Relaxed structures: P63/mmc Zn(0001) on Im-3m W(100)

5 cells of Zn(0001) on 3 of W(100), with [1-100] along [01-1]; the film is strained by +2.0% and −1.8% in the plane and +0.0% along its normal. The learned potential PET-MAD placed the film on the substrate, for up to three pairs of terminations. DFT then relaxed up to 6 Å on each side of the interface, with the rest of the substrate held and the rest of the film rigid, and the same atoms of each slab alone.

The interface (W24Zn25), relaxed in r2SCAN+rVV10:
49
Lattice="3.1589 3.1589 0 -6.3177 3.1589 0 0 0 35.84" pbc="T T F"
W -1.573 1.579 6.671
W -4.732 4.738 6.671
W -1.573 4.738 6.671
W -6.315 3.159 8.066
W -3.156 3.159 8.066
W 0.002 3.159 8.066
W -1.579 1.579 9.717
W 1.58 1.579 9.717
W -1.579 4.738 9.717
W 0 0 11.261
W -3.159 3.159 11.261
W 0 3.159 11.261
W -1.583 1.577 12.866
W 1.576 1.577 12.867
W -1.583 4.736 12.868
W -3.17 3.156 14.413
W -0.008 3.153 14.402
W -3.164 6.31 14.413
W -1.592 1.572 16.024
W 1.569 1.569 16.032
W -1.595 4.732 16.032
W -3.168 3.142 17.529
W -0.01 3.151 17.475
W 3.137 3.158 17.53
Zn 1.454 1.647 19.016
Zn -1.519 4.621 19.013
Zn -1.588 1.578 19.061
Zn -3.28 3.214 20.262
Zn -3.116 6.198 20.266
Zn 0.455 3.595 21.297
Zn -0.206 1.194 22.349
Zn -1.96 2.939 22.341
Zn -4.037 4.905 22.264
Zn -1.401 5.421 22.259
Zn -1.629 1.525 24.534
Zn 0.899 2.157 24.534
Zn -3.524 3.42 24.534
Zn -0.997 4.052 24.534
Zn -2.892 5.947 24.534
Zn -0.16 1.102 26.826
Zn -4.583 2.366 26.826
Zn -2.056 2.998 26.826
Zn 0.471 3.629 26.826
Zn -3.951 4.893 26.826
Zn -1.63 1.532 29.202
Zn 0.897 2.164 29.202
Zn -3.526 3.427 29.202
Zn -0.999 4.059 29.202
Zn -2.894 5.954 29.202

The strained slab of P63/mmc Zn(0001) alone (Zn25), relaxed in r2SCAN+rVV10:
25
Lattice="3.1589 3.1589 0 -6.3177 3.1589 0 0 0 22.4" pbc="T T F"
Zn -1.694 1.487 6.538
Zn 0.833 2.113 6.546
Zn -3.589 3.379 6.539
Zn -1.061 4.012 6.541
Zn -2.959 5.906 6.544
Zn -0.222 1.058 8.912
Zn -2.119 2.953 8.914
Zn 0.41 3.585 8.908
Zn -4.012 4.848 8.915
Zn -1.487 5.479 8.91
Zn -1.691 1.48 11.193
Zn 0.836 2.111 11.193
Zn -3.586 3.375 11.193
Zn -1.059 4.007 11.193
Zn -2.954 5.902 11.193
Zn -0.223 1.057 13.485
Zn -2.118 2.952 13.485
Zn 0.409 3.584 13.485
Zn -4.013 4.848 13.485
Zn -1.486 5.479 13.485
Zn -1.693 1.487 15.861
Zn 0.834 2.119 15.861
Zn -3.588 3.382 15.861
Zn -1.061 4.014 15.861
Zn -2.956 5.909 15.861
